Relaxed structures from a DFT study of gaseous TiF2Cl; name: chlorodifluorotitanium

They can include metastable forms and fragments. An ion may have rearranged or come apart. Learned potentials proposed many of the starting structures.

The neutral form of TiF2Cl (1 Cl, 2 F and 1 Ti atoms, doublet), relaxed in ωB97X-D3(BJ):
4
pbc="F F F"
Ti 0.106 0.051 -0.01
F 0.45 1.108 -1.388
F 1.333 -0.273 1.223
Cl -1.888 -0.885 0.175

The cation of TiF2Cl (1 Cl, 2 F and 1 Ti atoms, charge +1, singlet), relaxed in ωB97X-D3(BJ):
4
pbc="F F F"
Ti -0.255 0.17 0.206
F 0.01 1.437 -0.887
F 0.928 0.044 1.412
Cl -0.683 -1.651 -0.731

The anion of TiF2Cl (1 Cl, 2 F and 1 Ti atoms, charge -1, triplet), relaxed in ωB97X-D3(BJ):
4
pbc="F F F"
Ti 0.188 0.052 -0.035
F 0.469 0.991 -1.629
F 1.428 -0.508 1.249
Cl -2.084 -0.535 0.415
